Relaxed structures: Fm-3m Pt(111) on R-3c InBO3(10-11)

8 cells of Pt(111) on 2 of InBO3(10-11), with [1-21] along [1-210]; the film is strained by +0.4% and −4.2% in the plane and +2.6% along its normal. The learned potential PET-MAD placed the film on the substrate, for up to three pairs of terminations. DFT then relaxed up to 6 Å on each side of the interface, with the rest of the substrate held and the rest of the film rigid, and the same atoms of each slab alone.

The interface (B18In18O54Pt48), relaxed in r2SCAN+rVV10:
138
Lattice="4.8395 0 0 0 10.667 0 0 0 46.08" pbc="T T F"
O 3.029 3.957 7.01
O 0.919 1.245 7.485
In 4.796 3.053 7.476
O 3.632 0.132 7.761
O 1.051 4.757 8.024
B 0.056 0.301 8.136
B 2.445 4.604 8.058
O 1.674 7.464 9.012
In 2.385 0.912 9.197
O 3.134 5.032 9.188
O 3.963 2.39 9.278
In 0.022 6.297 9.27
O 0.652 10.384 9.255
B 2.347 7.858 10.107
O 3.741 7.917 10.088
O 1.318 2.636 10.166
B 4.793 2.643 10.325
O 3.13 0.142 11.07
O 0.696 5.425 11.088
In 4.831 9.472 11.14
In 2.427 4.175 11.207
O 1.717 8.205 11.31
O 4.181 2.99 11.492
O 1.047 0.439 12.186
B 2.423 0.433 12.222
B 0.005 5.762 12.233
O 3.47 5.796 12.186
O 1.731 3.335 13.094
O 4.151 8.669 13.094
In 0 2.04 13.234
In 2.42 7.373 13.234
O 3.109 0.745 13.374
O 0.689 6.078 13.374
B 2.42 3.648 14.245
O 3.798 3.648 14.245
B 0 8.981 14.245
O 1.378 8.981 14.245
O 0.689 1.217 15.116
O 3.109 6.551 15.116
In 0 5.256 15.256
In 2.42 10.589 15.256
O 1.731 3.96 15.397
O 4.151 9.294 15.397
B 0 1.53 16.267
O 3.462 1.53 16.267
O 1.042 6.864 16.267
B 2.42 6.864 16.267
O 4.151 4.433 17.138
O 1.731 9.767 17.138
In 2.42 3.138 17.279
In 0 8.471 17.279
O 0.689 1.843 17.419
O 3.109 7.176 17.419
B 0 4.746 18.29
O 1.378 4.746 18.29
B 2.42 10.079 18.29
O 3.798 10.079 18.29
O 3.109 2.315 19.161
O 0.689 7.649 19.161
In 0 1.02 19.301
In 2.42 6.354 19.301
O 4.151 5.058 19.442
O 1.731 10.392 19.442
O 1.032 2.618 20.274
B 2.405 2.632 20.292
B 0.006 7.949 20.325
O 3.47 7.955 20.336
O 1.731 5.508 21.127
O 4.152 0.174 21.224
In 4.814 4.231 21.281
O 3.089 2.962 21.432
In 2.421 9.576 21.367
O 0.71 8.23 21.486
B 2.383 5.768 22.298
O 1.344 0.417 22.449
B 4.792 0.501 22.426
O 3.751 5.803 22.398
O 0.732 3.263 22.982
O 3.075 8.648 23.233
In 2.454 2.045 23.28
O 1.593 5.95 23.427
In 0.023 7.462 23.383
O 4.128 0.89 23.532
B 0.13 3.333 24.215
O 3.631 3.579 24.313
B 2.543 8.21 24.429
O 1.27 8.449 24.834
O 3.424 7.309 25.078
O 1.073 3.188 25.205
In 2.425 5.113 25.167
Pt 1.024 8.542 27.222
Pt 1.044 0.521 27.322
Pt 1 3.17 27.319
Pt 1.042 5.875 27.3
Pt 3.445 7.241 27.279
Pt 3.474 9.913 27.326
Pt 3.428 1.864 27.373
Pt 3.525 4.535 27.432
Pt 3.335 0.547 29.745
Pt 0.911 1.887 29.694
Pt 0.903 4.537 29.689
Pt 3.321 5.912 29.708
Pt 0.906 7.225 29.659
Pt 3.333 8.55 29.668
Pt 0.917 9.866 29.672
Pt 3.322 3.21 29.761
Pt 0.845 0.548 32.043
Pt 0.838 5.894 32.028
Pt 0.837 8.56 32.049
Pt 3.259 1.875 32.095
Pt 0.837 3.217 32.061
Pt 3.258 4.563 32.064
Pt 3.255 7.226 32.056
Pt 3.264 9.873 32.058
Pt 3.008 0.552 34.426
Pt 0.588 1.885 34.426
Pt 3.008 3.219 34.426
Pt 0.588 4.552 34.426
Pt 3.008 5.886 34.426
Pt 0.588 7.219 34.426
Pt 3.008 8.552 34.426
Pt 0.588 9.886 34.426
Pt 4.624 0.549 36.737
Pt 2.205 1.883 36.737
Pt 4.624 3.216 36.737
Pt 2.205 4.549 36.737
Pt 4.624 5.883 36.737
Pt 2.205 7.216 36.737
Pt 4.624 8.55 36.737
Pt 2.205 9.883 36.737
Pt 1.408 0.55 39.092
Pt 3.828 1.884 39.092
Pt 1.408 3.217 39.092
Pt 3.828 4.551 39.092
Pt 1.408 5.884 39.092
Pt 3.828 7.217 39.092
Pt 1.408 8.551 39.092
Pt 3.828 9.884 39.092

The strained slab of Fm-3m Pt(111) alone (Pt48), relaxed in r2SCAN+rVV10:
48
Lattice="4.8395 0 0 0 10.667 0 0 0 25.6" pbc="T T F"
Pt 1.257 0.555 6.958
Pt 3.677 1.889 6.958
Pt 1.257 3.222 6.958
Pt 3.677 4.556 6.958
Pt 1.257 5.889 6.958
Pt 3.677 7.222 6.958
Pt 1.257 8.556 6.958
Pt 3.677 9.889 6.958
Pt 3.32 0.557 9.322
Pt 0.901 1.89 9.322
Pt 3.32 3.224 9.322
Pt 0.901 4.557 9.322
Pt 3.32 5.89 9.322
Pt 0.9 7.224 9.322
Pt 3.32 8.557 9.322
Pt 0.901 9.89 9.322
Pt 0.748 0.557 11.668
Pt 3.168 1.891 11.668
Pt 0.748 3.224 11.668
Pt 3.168 4.558 11.668
Pt 0.748 5.891 11.668
Pt 3.167 7.224 11.668
Pt 0.748 8.558 11.668
Pt 3.167 9.891 11.668
Pt 2.878 0.558 14.023
Pt 0.459 1.891 14.023
Pt 2.878 3.224 14.023
Pt 0.459 4.558 14.023
Pt 2.878 5.891 14.023
Pt 0.459 7.225 14.023
Pt 2.878 8.558 14.023
Pt 0.459 9.891 14.023
Pt 4.495 0.555 16.335
Pt 2.075 1.888 16.335
Pt 4.495 3.222 16.335
Pt 2.075 4.555 16.335
Pt 4.495 5.888 16.335
Pt 2.075 7.222 16.335
Pt 4.495 8.555 16.335
Pt 2.075 9.888 16.335
Pt 1.279 0.556 18.689
Pt 3.699 1.889 18.689
Pt 1.279 3.223 18.689
Pt 3.699 4.556 18.689
Pt 1.279 5.89 18.689
Pt 3.699 7.223 18.689
Pt 1.279 8.556 18.689
Pt 3.699 9.89 18.689
